Relaxed structures from a DFT study of interstitial H in amorphous In-Zn oxide (In:Zn = 1:3)

They can include metastable forms and reference structures, such as a clean host or a free molecule. Learned potentials proposed many of the starting structures, and made any amorphous part.

A periodic cell (HIn18O81Zn54, charge +1), relaxed in r2SCAN:
154
Lattice="12.4634 0 0 0 12.4634 0 0 0 12.4634" pbc="T T T"
O 10.474 3.37 0.002
O 10.461 6.98 0.182
O 3.313 3.677 0.382
Zn 7.726 7.75 0.394
Zn 4.318 2.05 0.83
Zn 7.242 4.816 0.787
Zn 10.931 5.024 0.885
O 6.171 11.847 0.946
Zn 4.08 5.37 0.964
In 10.57 9.11 0.985
O 0.693 1.938 1.087
Zn 9.019 2.759 1.216
Zn 2.853 8.189 1.238
O 4.832 8.792 1.209
Zn 9.986 12.121 1.222
Zn 1.567 3.865 1.258
Zn 0.757 10.455 1.259
O 0.137 8.446 1.403
O 8.92 10.403 1.398
In 4.327 10.978 1.388
O 3.271 0.481 1.551
O 2.585 6.379 1.745
O 5.755 2.524 1.931
O 8.888 4.613 1.872
O 5.786 5.594 1.92
O 2.464 9.986 1.924
Zn 6.719 0.888 1.979
O 8.758 1.031 1.99
O 11.553 11.104 1.978
O 7.812 7.607 2.263
O 11.427 5.765 2.691
In 5.727 7.638 2.799
Zn 0.335 1.649 2.982
In 9.324 6.289 2.978
O 10.212 8.331 2.965
Zn 5.535 4.027 3.07
O 1.341 3.382 3.226
In 12.209 7.74 3.452
In 8.534 9.517 3.454
Zn 3.064 0.495 3.566
O 4.1 11.302 3.629
Zn 2.937 6.431 3.655
O 6.471 9.535 3.665
Zn 0.165 4.765 3.843
O 11.058 1.111 3.872
O 6.746 0.596 4.014
O 3.894 4.78 4.048
O 3.85 8.174 4.047
In 11.626 11.45 4.045
In 8.859 0.756 4.099
In 2.622 9.876 4.109
O 1.177 0.247 4.156
O 0.478 9.628 4.246
Zn 5.909 11.341 4.283
Zn 2.827 3.247 4.542
O 1.196 6.407 4.51
O 9.362 11.215 4.518
O 6.252 3.721 4.867
O 8.801 5.61 4.917
O 6.077 6.935 4.855
O 3.698 1.605 5.13
Zn 5.74 1.843 5.135
Zn 5.446 8.813 5.349
O 11.644 4.03 5.39
Zn 5.156 5.323 5.431
O 11.322 7.299 5.367
Zn 10.921 2.215 5.507
Zn 8.036 3.908 5.514
O 8.984 2.192 5.63
H 1.792 4.98 5.713
Zn 10.559 5.541 5.741
O 8.71 8.74 5.714
Zn 7.74 7.043 5.814
Zn 0.818 0.539 6.055
O 6.202 10.714 6.075
O 1.965 4.145 6.194
O 11.881 11.555 6.163
Zn 0.605 7.058 6.29
Zn 0.418 9.915 6.27
O 2.385 10.046 6.285
In 8.216 10.603 6.662
Zn 0.156 3.612 7.033
O 5.843 1.701 7.092
O 12.051 1.765 7.082
In 10.294 8.17 7.124
O 4.809 8.606 7.193
O 4.683 5.268 7.346
In 3.85 1.126 7.442
Zn 2.941 8.48 7.384
O 7.776 3.822 7.541
O 12.349 8.558 7.479
O 8.728 0.002 7.64
O 10.361 6.106 7.585
O 1.835 0.441 7.726
Zn 8.388 1.92 7.688
O 1.994 6.824 7.663
O 7.41 6.787 7.715
Zn 10.705 11.92 7.684
Zn 5.37 10.418 7.827
Zn 5.451 6.94 7.928
O 9.951 10.073 7.96
In 5.734 3.551 8.092
In 2.656 4.842 8.141
Zn 2.382 11.077 8.079
Zn 8.639 5.4 8.339
O 3.634 2.922 8.522
O 4.184 11.752 8.543
O 7.161 10.145 8.597
O 0.48 4.349 8.744
Zn 0.367 1.251 8.943
Zn 11.46 5.591 9.138
Zn 0.83 8.084 9.1
O 2.144 9.503 9.144
Zn 7.379 8.275 9.179
Zn 7.488 11.998 9.258
O 11.446 12.361 9.437
O 9.233 7.918 9.617
O 8.774 2.057 9.707
O 5.683 7.516 9.788
O 9.736 5.04 9.934
O 6.222 0.667 10.053
In 9.637 9.856 10.062
O 5.745 3.898 10.179
O 12.403 6.891 10.203
O 2.717 4.849 10.253
Zn 9.789 0.641 10.451
Zn 4.638 12.211 10.525
Zn 3.847 3.209 10.632
O 0.765 2.038 10.722
Zn 0.92 4.052 10.702
Zn 6.869 2.222 10.82
Zn 6.003 5.744 10.762
O 8.642 11.501 10.825
Zn 9.218 3.533 10.935
Zn 9.423 6.608 11.035
Zn 2.357 9.949 11.024
Zn 2.899 6.495 11.087
Zn 11.922 11.499 11.173
O 3.775 1.359 11.37
O 11.147 9.739 11.501
O 4.18 10.534 11.527
In 5.199 8.619 11.563
O 7.235 9.138 11.681
O 7.617 6.14 11.812
O 2.124 8.094 11.771
O 4.615 6.533 11.92
O 1.251 11.344 11.933
O 10.811 0.399 12.109
Zn 11.791 2.066 12.166
O 7.697 3.168 12.224
In 0.197 7.092 12.239
In 1.964 0.855 12.283
O 0.436 4.951 12.44
Zn 7.547 10.911 12.453

A periodic cell (HIn18O81Zn54, charge +1), relaxed in HSE06:
154
Lattice="12.4634 0 0 0 12.4634 0 0 0 12.4634" pbc="T T T"
O 10.487 3.373 -0.001
O 10.466 6.984 0.183
O 3.321 3.682 0.391
Zn 7.702 7.742 0.403
Zn 4.304 2.051 0.847
Zn 7.261 4.81 0.797
Zn 10.935 5.028 0.891
Zn 4.094 5.375 0.978
In 10.579 9.102 0.986
O 6.172 11.825 0.977
O 0.711 1.939 1.081
Zn 9.026 2.757 1.205
Zn 2.862 8.181 1.229
O 4.835 8.782 1.219
Zn 9.992 12.116 1.229
Zn 1.573 3.878 1.252
Zn 0.763 10.445 1.26
O 0.131 8.436 1.398
O 8.939 10.386 1.384
In 4.327 10.969 1.388
O 3.272 0.467 1.546
O 2.594 6.376 1.748
O 5.749 2.51 1.946
O 8.903 4.612 1.881
O 5.797 5.597 1.934
O 2.472 9.979 1.922
Zn 6.725 0.88 1.995
O 8.767 1.033 2.004
O 11.564 11.107 1.982
O 7.817 7.597 2.27
O 11.416 5.771 2.702
In 5.742 7.644 2.808
Zn 0.342 1.658 2.98
In 9.322 6.287 2.979
O 10.209 8.327 2.958
Zn 5.546 4.025 3.075
O 1.332 3.394 3.226
In 12.202 7.741 3.442
In 8.549 9.525 3.44
Zn 3.065 0.474 3.575
O 4.099 11.284 3.629
Zn 2.937 6.426 3.652
O 6.498 9.531 3.657
O 11.062 1.12 3.874
Zn 0.157 4.774 3.856
O 6.76 0.588 4.033
O 3.858 8.172 4.043
In 11.628 11.464 4.035
In 8.867 0.75 4.103
O 3.899 4.781 4.055
In 2.629 9.858 4.095
O 1.173 0.253 4.152
O 0.49 9.626 4.222
Zn 5.918 11.329 4.271
Zn 2.821 3.259 4.545
O 1.193 6.42 4.501
O 9.388 11.219 4.468
O 6.252 3.72 4.873
O 8.799 5.614 4.915
O 6.081 6.946 4.861
O 3.693 1.611 5.128
Zn 5.741 1.842 5.142
O 11.636 4.048 5.407
Zn 5.161 5.328 5.43
O 11.328 7.303 5.351
Zn 5.438 8.809 5.35
Zn 10.917 2.232 5.501
Zn 8.034 3.904 5.52
O 8.983 2.183 5.627
H 1.791 4.989 5.72
Zn 10.549 5.557 5.745
O 8.717 8.758 5.717
Zn 7.746 7.052 5.819
Zn 0.804 0.537 6.055
O 6.204 10.693 6.064
O 11.872 11.55 6.149
O 1.961 4.159 6.201
Zn 0.431 9.925 6.234
Zn 0.617 7.063 6.276
O 2.39 10.048 6.269
In 8.189 10.577 6.697
Zn 0.16 3.61 7.04
O 5.823 1.719 7.103
O 12.05 1.772 7.077
In 10.317 8.191 7.071
O 4.793 8.607 7.195
O 4.683 5.275 7.35
In 3.839 1.148 7.439
Zn 2.93 8.492 7.394
O 12.357 8.569 7.442
O 7.771 3.825 7.546
O 10.352 6.152 7.58
O 8.722 12.44 7.634
O 1.839 0.45 7.714
Zn 8.391 1.911 7.691
O 1.994 6.826 7.662
O 7.408 6.806 7.719
Zn 10.696 11.891 7.68
Zn 5.354 10.421 7.811
Zn 5.456 6.952 7.93
O 9.943 10.044 7.974
In 5.729 3.566 8.081
In 2.654 4.854 8.141
Zn 2.399 11.087 8.058
Zn 8.637 5.417 8.332
O 3.628 2.938 8.505
O 4.187 11.777 8.526
O 7.136 10.142 8.593
O 0.469 4.375 8.74
Zn 0.361 1.236 8.94
Zn 11.449 5.618 9.133
Zn 0.813 8.103 9.079
O 2.127 9.525 9.139
Zn 7.364 8.285 9.214
Zn 7.493 11.97 9.279
O 11.448 12.34 9.43
O 8.784 2.042 9.705
O 9.195 7.926 9.684
O 5.662 7.514 9.798
O 9.731 5.04 9.926
O 6.245 0.632 10.105
In 9.68 9.834 10.072
O 5.746 3.893 10.162
O 2.713 4.845 10.242
O 12.383 6.927 10.197
Zn 9.788 0.61 10.443
Zn 4.63 12.214 10.522
Zn 3.847 3.204 10.616
O 0.759 2.034 10.719
Zn 0.917 4.048 10.689
Zn 6.88 2.228 10.801
Zn 5.995 5.745 10.768
O 8.664 11.459 10.821
Zn 9.235 3.523 10.929
Zn 2.351 9.944 11.025
Zn 2.895 6.477 11.102
Zn 9.409 6.586 11.053
Zn 11.925 11.511 11.188
O 3.759 1.36 11.366
O 11.166 9.742 11.514
O 4.175 10.517 11.527
In 5.182 8.612 11.572
O 7.193 9.128 11.703
O 7.605 6.133 11.825
O 2.113 8.084 11.768
O 4.608 6.536 11.925
O 1.256 11.357 11.936
O 10.805 0.403 12.11
Zn 11.799 2.06 12.176
O 7.709 3.165 12.218
In 0.184 7.101 12.223
In 1.968 0.855 12.286
O 0.44 4.971 12.429
Zn 7.541 10.892 12.46

A periodic cell (HIn18O81Zn54, net moment 1 μB), relaxed in r2SCAN:
154
Lattice="12.4634 0 0 0 12.4634 0 0 0 12.4634" pbc="T T T"
O 10.437 3.41 0.04
O 10.474 6.956 0.174
Zn 7.668 7.721 0.373
O 3.263 3.648 0.46
Zn 4.337 2.073 0.846
Zn 7.128 4.737 0.785
Zn 11.045 5.042 0.832
Zn 3.963 5.418 0.797
In 10.538 9.077 0.916
O 6.159 11.851 0.95
O 0.639 1.966 1.138
Zn 2.84 8.218 1.148
Zn 8.984 2.768 1.242
O 4.805 8.811 1.188
Zn 9.996 12.107 1.222
Zn 1.546 3.861 1.332
O 0.119 8.472 1.327
Zn 0.73 10.496 1.299
O 8.914 10.391 1.379
In 4.302 11.006 1.4
O 3.28 0.522 1.593
O 2.521 6.422 1.675
O 5.651 5.624 1.841
O 5.807 2.58 1.887
O 2.448 9.992 1.931
Zn 6.719 0.909 1.961
O 8.762 1.009 1.987
O 8.608 4.487 2.045
O 11.522 11.091 2.03
O 7.778 7.582 2.244
O 11.34 5.695 2.668
In 5.693 7.63 2.766
In 9.257 6.21 2.928
O 10.171 8.294 2.909
Zn 0.323 1.659 3.044
Zn 5.469 4.064 3.039
O 1.329 3.373 3.295
In 12.155 7.751 3.315
In 8.524 9.501 3.415
Zn 3.067 0.556 3.613
Zn 2.952 6.416 3.562
O 6.462 9.542 3.627
O 4.073 11.322 3.663
O 11.047 1.083 3.926
Zn 0.119 4.739 3.869
O 6.723 0.61 3.991
O 3.878 4.805 4.049
O 3.843 8.163 4.029
In 8.846 0.742 4.091
In 2.614 9.865 4.11
In 11.638 11.437 4.085
O 1.175 0.228 4.182
O 1.129 6.45 4.202
O 0.473 9.585 4.269
Zn 5.904 11.348 4.27
O 9.339 11.193 4.532
Zn 2.712 3.431 4.794
O 6.231 3.745 4.832
O 6.094 6.942 4.822
O 8.794 5.614 4.918
Zn 5.718 1.879 5.109
O 3.671 1.683 5.159
O 11.353 7.234 5.301
Zn 5.487 8.811 5.321
O 11.601 3.997 5.392
Zn 5.145 5.349 5.423
Zn 8.017 3.903 5.471
O 8.945 2.172 5.622
Zn 10.885 2.2 5.561
O 8.767 8.706 5.707
Zn 10.532 5.496 5.75
Zn 7.74 7.038 5.819
Zn 0.692 7.029 5.979
O 6.259 10.703 6.043
Zn 0.828 0.547 6.079
H 2.296 7.02 6.249
O 11.927 11.498 6.2
O 1.89 4.294 6.326
Zn 0.444 9.863 6.321
O 2.406 9.986 6.335
In 8.28 10.583 6.625
Zn 0.241 3.597 7.02
O 5.896 1.687 7.066
O 12.036 1.752 7.101
In 10.377 8.13 7.084
O 4.823 8.608 7.149
Zn 2.949 8.278 7.193
O 4.7 5.268 7.329
In 3.874 1.124 7.411
O 0.077 8.274 7.357
O 7.784 3.822 7.51
O 10.34 6.103 7.575
O 8.77 12.431 7.631
O 1.859 0.475 7.725
Zn 8.342 1.89 7.658
O 7.388 6.78 7.708
Zn 10.744 11.936 7.697
Zn 5.397 10.408 7.779
O 10.078 10.019 7.935
Zn 5.411 6.945 7.954
In 5.749 3.556 8.063
Zn 2.38 11.067 8.09
In 2.657 4.842 8.162
Zn 8.621 5.396 8.332
O 3.705 2.891 8.517
O 7.21 10.135 8.541
O 4.196 11.721 8.506
O 2.589 7.033 8.675
O 0.428 4.351 8.797
Zn 0.388 1.265 8.959
Zn 11.448 5.6 9.146
Zn 7.403 8.271 9.141
Zn 0.888 8.159 9.162
Zn 7.492 11.974 9.238
O 1.542 9.945 9.332
O 11.43 12.403 9.449
O 8.751 2.049 9.687
O 9.222 7.92 9.653
O 5.72 7.554 9.781
O 9.706 5.037 9.928
O 6.216 0.635 10.03
In 9.68 9.857 10.032
O 5.776 3.906 10.158
O 12.293 6.986 10.183
O 2.74 4.762 10.293
Zn 9.769 0.644 10.456
Zn 4.613 12.216 10.502
Zn 3.867 3.172 10.58
Zn 3.013 6.683 10.581
Zn 0.953 4.046 10.716
O 0.749 2.03 10.764
Zn 6.865 2.207 10.774
Zn 5.997 5.758 10.751
O 8.639 11.479 10.803
Zn 9.191 3.535 10.936
Zn 9.417 6.594 11.048
Zn 2.267 10.05 11.084
Zn 11.962 11.532 11.145
O 3.784 1.363 11.387
In 5.159 8.651 11.539
O 11.146 9.792 11.496
O 4.135 10.56 11.514
O 2.152 8.137 11.691
O 7.193 9.142 11.703
O 7.598 6.093 11.835
O 4.524 6.567 11.792
O 10.79 0.412 12.111
O 1.213 11.445 12.058
Zn 11.753 2.083 12.196
O 7.689 3.125 12.2
In 0.295 7.091 12.182
In 1.96 0.936 12.335
O 0.448 4.953 12.449
Zn 7.536 10.912 12.446

A periodic cell (HIn18O81Zn54, net moment 1 μB), relaxed in HSE06:
154
Lattice="12.4634 0 0 0 12.4634 0 0 0 12.4634" pbc="T T T"
O 0.406 4.942 0.002
O 10.45 6.973 0.189
Zn 7.669 7.725 0.386
O 3.277 3.652 0.482
Zn 7.191 4.779 0.785
Zn 3.984 5.425 0.821
Zn 4.306 2.059 0.871
Zn 10.947 5.027 0.872
In 10.546 9.074 0.918
O 6.157 11.824 0.979
O 0.672 1.936 1.126
Zn 2.848 8.194 1.127
Zn 8.993 2.757 1.205
O 4.812 8.79 1.186
Zn 10.002 12.11 1.237
Zn 1.549 3.868 1.324
O 0.107 8.457 1.334
Zn 0.745 10.466 1.261
O 8.936 10.388 1.369
In 4.304 10.98 1.393
O 3.267 0.481 1.576
O 2.53 6.413 1.692
O 5.781 2.537 1.921
O 8.799 4.578 1.908
O 5.695 5.624 1.851
O 2.456 9.974 1.917
Zn 6.721 0.887 1.984
O 8.768 1.022 2.004
O 11.557 11.114 2.016
O 7.791 7.585 2.256
O 11.367 5.74 2.695
In 5.713 7.639 2.775
O 10.178 8.324 2.914
Zn 0.332 1.668 3.034
Zn 5.455 4.056 3.025
In 9.286 6.26 2.952
O 1.31 3.39 3.292
In 12.158 7.763 3.332
In 8.531 9.523 3.404
Zn 3.066 0.521 3.616
Zn 2.954 6.418 3.577
O 6.483 9.535 3.618
O 4.073 11.298 3.649
O 11.05 1.093 3.921
Zn 0.133 4.77 3.897
O 6.745 0.587 4.013
O 3.856 8.171 4.014
In 8.857 0.737 4.098
O 3.879 4.798 4.05
In 2.619 9.847 4.097
In 11.647 11.454 4.065
O 1.171 0.247 4.183
O 0.479 9.599 4.244
O 1.148 6.491 4.271
Zn 5.907 11.327 4.256
O 9.361 11.199 4.498
Zn 2.712 3.423 4.783
O 6.245 3.745 4.811
O 6.081 6.954 4.829
O 8.788 5.623 4.903
Zn 5.74 1.88 5.104
O 3.69 1.668 5.157
O 11.34 7.276 5.304
Zn 5.421 8.798 5.333
O 11.592 4.033 5.412
Zn 5.154 5.338 5.414
Zn 10.882 2.233 5.541
Zn 8.015 3.909 5.482
O 8.945 2.173 5.61
O 8.762 8.729 5.714
Zn 10.522 5.537 5.751
Zn 7.734 7.058 5.809
Zn 0.672 7.076 6.013
O 6.251 10.677 6.029
Zn 0.796 0.559 6.078
O 11.909 11.502 6.181
Zn 0.458 9.882 6.28
O 2.402 10.036 6.292
O 1.903 4.227 6.35
H 2.267 7.088 6.407
In 8.251 10.571 6.641
Zn 0.221 3.606 7.031
O 5.91 1.716 7.069
O 12.011 1.76 7.097
In 10.376 8.16 7.053
O 4.78 8.632 7.177
O 4.706 5.257 7.323
In 3.882 1.16 7.379
O 0.067 8.325 7.372
O 7.785 3.834 7.509
Zn 2.909 8.505 7.518
Zn 8.324 1.886 7.646
O 10.329 6.151 7.574
O 8.756 12.416 7.613
O 1.853 0.516 7.715
O 7.365 6.798 7.695
Zn 10.725 11.921 7.687
Zn 5.391 10.431 7.766
Zn 5.384 6.956 7.932
O 10.063 10.009 7.95
Zn 2.395 11.154 8.035
In 5.759 3.573 8.063
In 2.665 4.8 8.161
Zn 8.608 5.428 8.319
O 3.728 2.888 8.511
O 7.193 10.143 8.537
O 4.214 11.784 8.474
O 2.545 6.932 8.658
O 0.39 4.346 8.81
Zn 0.358 1.278 8.954
Zn 11.415 5.593 9.149
Zn 7.373 8.276 9.136
O 1.956 9.684 9.146
Zn 0.849 8.074 9.177
Zn 7.498 11.964 9.25
O 11.441 12.373 9.439
O 8.75 2.034 9.68
O 9.178 7.932 9.682
O 5.69 7.552 9.774
O 9.673 5.044 9.921
In 9.683 9.838 10.038
O 6.243 0.607 10.091
O 5.778 3.903 10.149
O 12.223 6.987 10.222
O 2.72 4.716 10.29
Zn 9.769 0.622 10.441
Zn 4.612 12.217 10.496
Zn 3.871 3.153 10.578
Zn 2.984 6.632 10.597
Zn 0.932 4.032 10.723
Zn 5.984 5.764 10.748
O 0.75 2.008 10.763
Zn 6.868 2.218 10.771
O 8.656 11.455 10.798
Zn 9.197 3.522 10.918
Zn 2.302 9.989 11.027
Zn 9.407 6.594 11.051
Zn 11.924 11.548 11.186
O 3.768 1.35 11.386
In 5.165 8.632 11.54
O 11.144 9.79 11.496
O 4.149 10.532 11.502
O 2.099 8.099 11.679
O 7.173 9.139 11.719
O 7.581 6.118 11.823
O 4.509 6.569 11.79
O 1.235 11.398 11.974
O 10.775 0.419 12.113
Zn 11.776 2.072 12.206
O 7.686 3.139 12.206
In 0.259 7.055 12.213
In 1.962 0.894 12.319
O 10.449 3.381 12.46
Zn 7.532 10.901 12.45

A periodic cell (HIn18O81Zn54, charge -1), relaxed in r2SCAN:
154
Lattice="12.4634 0 0 0 12.4634 0 0 0 12.4634" pbc="T T T"
O 10.429 3.413 0.047
O 10.487 6.947 0.178
Zn 7.649 7.713 0.376
O 3.25 3.64 0.474
Zn 4.339 2.084 0.847
Zn 7.1 4.71 0.797
Zn 11.063 5.046 0.821
Zn 3.954 5.417 0.79
In 10.54 9.054 0.919
O 6.166 11.863 0.95
O 0.627 1.966 1.142
Zn 8.981 2.773 1.25
Zn 2.857 8.232 1.164
O 4.816 8.829 1.182
Zn 9.999 12.095 1.217
O 0.117 8.471 1.343
Zn 0.725 10.488 1.308
Zn 1.542 3.864 1.353
O 8.918 10.381 1.38
In 4.307 11.016 1.396
O 3.286 0.535 1.594
O 2.518 6.43 1.637
O 5.637 5.626 1.847
O 5.814 2.601 1.879
O 2.453 10.011 1.932
Zn 6.723 0.926 1.955
O 8.767 1.004 1.984
O 11.523 11.102 2.038
O 8.534 4.446 2.102
O 7.774 7.571 2.248
O 11.29 5.654 2.662
In 5.685 7.631 2.76
In 9.238 6.181 2.933
O 10.169 8.282 2.904
Zn 0.317 1.653 3.05
Zn 5.463 4.073 3.052
O 1.321 3.356 3.308
In 12.149 7.736 3.347
In 8.531 9.486 3.424
Zn 2.916 6.423 3.546
Zn 3.066 0.567 3.618
O 6.468 9.55 3.622
O 4.08 11.339 3.657
O 11.046 1.077 3.938
Zn 0.094 4.73 3.865
O 6.721 0.625 3.985
O 3.865 4.814 4.046
O 3.855 8.176 3.977
In 8.848 0.738 4.088
O 1.098 6.411 4.131
In 2.621 9.875 4.109
In 11.642 11.429 4.093
O 1.177 0.228 4.189
O 0.479 9.599 4.256
Zn 5.912 11.355 4.26
O 9.342 11.193 4.532
Zn 2.691 3.458 4.809
O 6.098 6.947 4.818
O 6.216 3.753 4.85
O 8.789 5.609 4.933
Zn 5.712 1.884 5.112
O 3.664 1.698 5.166
O 11.357 7.216 5.294
Zn 5.492 8.817 5.309
O 11.588 3.984 5.407
Zn 5.121 5.374 5.42
Zn 8.012 3.902 5.474
O 8.934 2.164 5.624
Zn 10.877 2.192 5.576
O 8.759 8.712 5.687
Zn 10.539 5.502 5.762
Zn 7.742 7.037 5.829
Zn 0.785 6.921 6
O 6.262 10.728 6.038
Zn 0.827 0.532 6.089
H 2.457 6.978 6.121
O 11.935 11.477 6.206
O 1.861 4.328 6.341
Zn 0.472 9.829 6.309
O 2.429 10.015 6.322
In 8.277 10.573 6.629
Zn 0.225 3.6 7.042
In 10.445 8.146 7.009
O 5.898 1.687 7.069
O 12.037 1.746 7.11
Zn 2.956 8.21 7.075
O 4.829 8.622 7.13
O 4.7 5.278 7.329
In 3.869 1.127 7.41
O 0.108 8.268 7.358
O 7.788 3.822 7.517
O 10.331 6.133 7.587
O 8.774 12.423 7.634
O 1.859 0.472 7.732
Zn 8.333 1.882 7.658
O 7.373 6.779 7.712
Zn 10.748 11.908 7.696
Zn 5.384 10.41 7.765
O 10.064 9.997 7.932
In 5.746 3.568 8.048
Zn 5.385 6.964 7.963
Zn 2.384 11.046 8.087
In 2.651 4.889 8.169
Zn 8.624 5.41 8.333
O 3.701 2.904 8.498
O 7.198 10.131 8.534
O 4.195 11.727 8.506
O 2.626 7.053 8.698
O 0.412 4.379 8.805
Zn 0.389 1.249 8.961
Zn 7.408 8.271 9.133
Zn 11.448 5.658 9.157
Zn 0.924 8.179 9.15
Zn 7.494 11.956 9.242
O 1.49 10.005 9.364
O 11.425 12.392 9.447
O 8.754 2.043 9.686
O 9.196 7.912 9.714
O 5.727 7.56 9.784
O 9.709 5.036 9.932
O 6.224 0.625 10.033
In 9.705 9.839 10.034
O 5.78 3.902 10.148
O 12.335 7.003 10.207
O 2.741 4.752 10.301
Zn 9.766 0.63 10.452
Zn 4.611 12.22 10.495
Zn 3.864 3.168 10.557
Zn 3.023 6.692 10.582
Zn 0.95 4.05 10.711
Zn 6.001 5.757 10.747
O 0.74 2.029 10.763
Zn 6.866 2.207 10.761
O 8.645 11.46 10.8
Zn 9.191 3.531 10.934
Zn 9.407 6.573 11.078
Zn 2.266 10.067 11.092
Zn 11.977 11.529 11.14
O 3.783 1.368 11.379
In 5.145 8.65 11.534
O 11.153 9.798 11.511
O 4.139 10.573 11.516
O 2.177 8.165 11.707
O 7.175 9.142 11.72
O 4.537 6.562 11.79
O 7.591 6.072 11.857
O 10.788 0.409 12.107
O 1.214 11.462 12.079
Zn 11.746 2.083 12.198
O 7.689 3.113 12.196
In 0.342 7.091 12.205
In 1.961 0.951 12.341
O 0.455 4.945 12.453
Zn 7.539 10.905 12.453

A periodic cell (HIn18O81Zn54, charge -1), relaxed in HSE06:
154
Lattice="12.4634 0 0 0 12.4634 0 0 0 12.4634" pbc="T T T"
O 10.44 3.415 0.045
Zn 7.534 10.888 0.001
O 10.482 6.957 0.172
Zn 7.627 7.702 0.388
O 3.262 3.645 0.475
Zn 7.122 4.713 0.801
Zn 11.066 5.052 0.824
Zn 3.969 5.424 0.799
Zn 4.32 2.077 0.865
In 10.537 9.048 0.921
O 6.162 11.841 0.981
O 0.648 1.968 1.134
Zn 8.985 2.772 1.242
Zn 2.858 8.213 1.153
O 4.817 8.813 1.189
Zn 10.007 12.098 1.232
Zn 1.553 3.882 1.342
O 0.102 8.463 1.339
Zn 0.728 10.477 1.31
O 8.935 10.374 1.377
In 4.303 11.001 1.393
O 3.281 0.514 1.588
O 2.537 6.42 1.655
O 5.799 2.575 1.898
O 5.652 5.63 1.854
O 2.459 9.996 1.928
Zn 6.728 0.913 1.976
O 8.773 1.008 2.005
O 11.538 11.118 2.05
O 8.557 4.451 2.098
O 7.779 7.56 2.257
O 11.274 5.665 2.667
In 5.696 7.633 2.769
In 9.232 6.18 2.941
O 10.165 8.289 2.901
Zn 0.325 1.665 3.045
Zn 5.47 4.071 3.05
O 1.308 3.376 3.301
In 12.139 7.745 3.34
In 8.545 9.496 3.422
Zn 3.066 0.539 3.627
Zn 2.913 6.416 3.558
O 6.493 9.542 3.613
O 4.08 11.315 3.652
O 11.048 1.087 3.941
Zn 0.087 4.747 3.872
O 6.737 0.612 4.005
O 3.866 8.174 3.98
In 8.856 0.734 4.098
O 3.871 4.81 4.053
O 1.085 6.434 4.125
In 2.629 9.852 4.096
In 11.65 11.448 4.09
O 1.171 0.244 4.188
O 0.49 9.606 4.236
Zn 5.919 11.341 4.246
O 9.353 11.196 4.514
Zn 2.693 3.454 4.803
O 6.219 3.749 4.85
O 6.103 6.952 4.823
O 8.786 5.61 4.932
Zn 5.718 1.88 5.12
O 3.669 1.685 5.167
O 11.352 7.237 5.285
Zn 5.487 8.812 5.308
O 11.585 4.011 5.422
Zn 5.129 5.37 5.42
Zn 8.008 3.898 5.481
O 8.94 2.16 5.623
Zn 10.882 2.216 5.567
O 8.766 8.728 5.697
Zn 10.531 5.528 5.762
Zn 7.748 7.046 5.832
Zn 0.78 6.952 5.988
O 6.266 10.707 6.024
Zn 0.814 0.536 6.093
H 2.46 6.973 6.109
O 11.927 11.478 6.195
Zn 0.488 9.844 6.281
O 2.437 10.018 6.302
O 1.879 4.294 6.356
In 8.26 10.564 6.644
Zn 0.225 3.61 7.049
In 10.454 8.166 6.987
O 5.886 1.699 7.081
O 12.036 1.757 7.106
Zn 2.952 8.214 7.081
O 4.819 8.62 7.131
O 4.708 5.276 7.333
O 0.103 8.293 7.338
In 3.862 1.144 7.403
O 7.783 3.822 7.521
O 10.321 6.172 7.582
O 8.769 12.406 7.629
O 1.865 0.478 7.724
Zn 8.339 1.879 7.661
O 7.372 6.792 7.715
Zn 5.374 10.413 7.746
Zn 10.741 11.888 7.698
O 10.057 9.981 7.947
In 5.745 3.573 8.046
Zn 5.39 6.97 7.962
Zn 2.402 11.057 8.072
In 2.658 4.887 8.162
Zn 8.623 5.419 8.324
O 3.708 2.906 8.491
O 7.179 10.132 8.524
O 4.205 11.751 8.489
O 2.614 7.037 8.689
O 0.398 4.4 8.805
Zn 0.384 1.24 8.957
Zn 11.436 5.675 9.15
Zn 0.923 8.182 9.13
Zn 7.393 8.283 9.144
O 1.539 9.99 9.346
Zn 7.497 11.934 9.256
O 11.428 12.377 9.446
O 8.764 2.033 9.688
O 5.713 7.562 9.79
O 9.162 7.93 9.758
O 9.701 5.038 9.926
In 9.734 9.825 10.041
O 6.246 0.595 10.084
O 5.783 3.898 10.137
O 12.305 7.039 10.193
O 2.737 4.742 10.283
Zn 9.764 0.604 10.446
Zn 3.864 3.16 10.545
Zn 4.605 12.22 10.492
Zn 3.004 6.68 10.58
Zn 6.877 2.211 10.749
Zn 0.949 4.05 10.7
Zn 5.99 5.762 10.749
O 0.737 2.027 10.762
O 8.662 11.428 10.796
Zn 9.204 3.525 10.931
Zn 9.39 6.562 11.081
Zn 2.261 10.057 11.093
Zn 11.967 11.543 11.166
O 3.764 1.362 11.376
In 5.137 8.644 11.541
O 11.156 9.803 11.526
O 4.137 10.555 11.516
O 2.151 8.15 11.706
O 7.145 9.134 11.746
O 4.523 6.569 11.784
O 7.579 6.071 11.86
O 10.779 0.419 12.112
O 1.215 11.464 12.078
Zn 11.754 2.081 12.207
O 7.697 3.112 12.195
In 0.307 7.11 12.179
In 1.961 0.943 12.34
O 0.45 4.973 12.442
